Relaxed structures from a DFT study of gaseous GaCl(NH3); name: amminechlorogallium

They can include metastable forms and fragments. An ion may have rearranged or come apart. Learned potentials proposed many of the starting structures.

The neutral form of GaCl(NH3) (1 Cl, 1 Ga, 3 H and 1 N atoms, singlet), relaxed in ωB97X-D3(BJ):
6
pbc="F F F"
Ga -1.19 -0.8 -1.313
Cl -2.197 0.942 -0.258
N 0.689 -0.152 0.21
H 0.857 0.823 -0.012
H 0.265 -0.17 1.132
H 1.575 -0.642 0.243

The cation of GaCl(NH3) (1 Cl, 1 Ga, 3 H and 1 N atoms, charge +1, doublet), relaxed in ωB97X-D3(BJ):
6
pbc="F F F"
Ga -1.091 -0.459 -0.954
Cl -2.427 1.01 -0.264
N 0.653 -0.189 0.148
H 1.043 0.737 -0.037
H 0.439 -0.223 1.146
H 1.383 -0.876 -0.039

The anion of GaCl(NH3) (1 Cl, 1 Ga, 3 H and 1 N atoms, charge -1, doublet), relaxed in ωB97X-D3(BJ):
6
pbc="F F F"
Ga -1.292 1.501 -0.729
Cl -2.406 -0.41 0.191
N 1.149 -0.452 0.221
H 0.224 -0.825 0.424
H 1.177 0.457 0.672
H 1.149 -0.269 -0.778
